Relaxed surfaces of Cd2V2O7 (Fd-3m)

Miller indices refer to the conventional cell with roughly a = 9.9 Å. A slab's termination, or an adsorbate's site, needn't be the most stable one. Unless it was free, the lattice is the bulk crystal's, which may come from another functional.

A (110) slab (12 Cd, 42 O and 12 V atoms), relaxed in r2SCAN+rVV10 with the first 26 atoms held:
66
Lattice="6.9978 0 0 0 9.8964 0 0 0 25.0567" pbc="T T F"
Cd 1.749 2.474 10.779
V 5.248 2.474 10.779
V 1.749 7.422 10.779
Cd 5.248 7.422 10.779
O 3.934 1.237 11.214
O 6.563 1.237 11.214
O 0.435 8.659 11.214
O 3.064 8.659 11.214
V 0 0 12.528
V 3.499 0 12.528
O 1.749 0.622 12.528
O 5.248 3.096 12.528
O 1.749 3.711 12.528
Cd 0 4.948 12.528
Cd 3.499 4.948 12.528
O 5.248 6.185 12.528
O 1.749 6.8 12.528
O 5.248 9.274 12.528
O 3.934 1.237 13.843
O 6.563 1.237 13.843
O 0.435 8.659 13.843
O 3.064 8.659 13.843
Cd 1.749 2.474 14.278
V 5.248 2.474 14.278
V 1.749 7.422 14.278
Cd 5.248 7.422 14.278
O 3.828 3.215 7.204
O 6.668 3.215 7.204
Cd 1.749 2.577 7.477
O 0.35 6.266 7.693
O 3.148 6.266 7.693
V 5.248 3.105 8.124
O 5.248 4.983 8.572
V 0.108 5.22 8.84
V 3.391 5.22 8.84
O 5.248 1.538 8.866
O 1.749 4.333 8.852
O 1.749 1.077 9
O 5.248 8.569 9.044
Cd 3.509 9.731 9.127
Cd 6.988 9.731 9.127
O 1.749 7.985 9.198
O 3.964 3.437 10.011
O 6.533 3.437 10.011
O 0.311 6.078 10.348
O 3.188 6.078 10.348
O 0.311 6.078 14.709
O 3.188 6.078 14.709
O 3.964 3.437 15.046
O 6.533 3.437 15.046
O 1.749 7.985 15.858
Cd 3.509 9.731 15.929
Cd 6.988 9.731 15.929
O 5.248 8.569 16.012
O 1.749 1.077 16.057
O 5.248 1.538 16.191
O 1.749 4.333 16.205
V 0.108 5.22 16.217
V 3.391 5.22 16.217
O 5.248 4.983 16.484
V 5.248 3.105 16.933
O 0.35 6.266 17.364
O 3.148 6.266 17.364
Cd 1.749 2.577 17.58
O 3.828 3.215 17.853
O 6.668 3.215 17.853

A (110) slab (20 Cd, 70 O and 20 V atoms), relaxed in r2SCAN+rVV10 with the first 34 atoms held:
110
Lattice="6.9978 0 0 0 9.8964 0 0 0 32.0545" pbc="T T F"
O 3.934 1.237 13.843
O 6.563 1.237 13.843
O 0.435 8.659 13.843
O 3.064 8.659 13.843
Cd 1.749 2.474 14.278
V 5.248 2.474 14.278
V 1.749 7.422 14.278
Cd 5.248 7.422 14.278
O 3.934 3.711 14.712
O 6.563 3.711 14.712
O 0.435 6.185 14.712
O 3.064 6.185 14.712
Cd 0 0 16.027
Cd 3.499 0 16.027
O 1.749 1.237 16.027
O 5.248 1.852 16.027
O 1.749 4.326 16.027
V 0 4.948 16.027
V 3.499 4.948 16.027
O 5.248 5.571 16.027
O 1.749 8.045 16.027
O 5.248 8.659 16.027
O 3.934 3.711 17.342
O 6.563 3.711 17.342
O 0.435 6.185 17.342
O 3.064 6.185 17.342
Cd 1.749 2.474 17.777
V 5.248 2.474 17.777
V 1.749 7.422 17.777
Cd 5.248 7.422 17.777
O 3.934 1.237 18.211
O 6.563 1.237 18.211
O 0.435 8.659 18.211
O 3.064 8.659 18.211
O 3.805 3.826 7.404
O 6.691 3.826 7.404
Cd 1.749 2.855 7.519
O 0.285 6.564 7.518
O 3.214 6.564 7.518
O 5.248 1.538 7.973
V 5.248 3.161 8.262
V 0.059 5.419 8.561
V 3.44 5.419 8.561
O 1.749 1.188 8.839
O 1.749 4.643 8.768
O 5.248 5.401 8.839
Cd 3.534 9.88 9.03
Cd 6.963 9.88 9.03
O 1.749 8.234 9.122
O 5.248 8.718 9.094
O 4.065 3.225 9.821
O 6.432 3.225 9.821
O 0.386 6.218 10.239
O 3.113 6.218 10.239
V 1.749 7.416 10.548
Cd 1.749 2.395 10.719
Cd 5.248 7.424 10.726
V 5.248 2.416 10.973
O 3.944 1.193 11.136
O 6.552 1.193 11.136
O 0.429 8.641 11.27
O 3.07 8.641 11.27
O 5.248 3.293 12.44
O 1.749 3.707 12.439
O 1.749 0.654 12.504
Cd 0.068 5.064 12.5
Cd 3.431 5.064 12.5
O 5.248 6.222 12.497
O 5.248 9.293 12.544
V 0.027 9.794 12.515
V 3.472 9.794 12.515
O 1.749 6.797 12.559
O 1.749 6.797 19.495
O 5.248 9.293 19.51
V 0.027 9.794 19.54
V 3.472 9.794 19.54
O 1.749 0.654 19.55
O 5.248 3.293 19.614
O 1.749 3.707 19.616
Cd 0.068 5.064 19.554
Cd 3.431 5.064 19.554
O 5.248 6.222 19.558
O 0.429 8.641 20.784
O 3.07 8.641 20.784
O 3.944 1.193 20.918
O 6.552 1.193 20.918
V 5.248 2.416 21.081
Cd 1.749 2.395 21.335
Cd 5.248 7.424 21.329
V 1.749 7.416 21.507
O 0.386 6.218 21.816
O 3.113 6.218 21.816
O 4.065 3.225 22.233
O 6.432 3.225 22.233
O 1.749 8.234 22.933
O 5.248 8.718 22.96
Cd 3.534 9.88 23.024
Cd 6.963 9.88 23.024
O 1.749 1.188 23.215
O 5.248 5.401 23.216
O 1.749 4.643 23.287
V 0.059 5.419 23.493
V 3.44 5.419 23.493
V 5.248 3.161 23.793
O 5.248 1.538 24.081
Cd 1.749 2.855 24.535
O 0.285 6.564 24.536
O 3.214 6.564 24.536
O 3.805 3.826 24.651
O 6.691 3.826 24.651
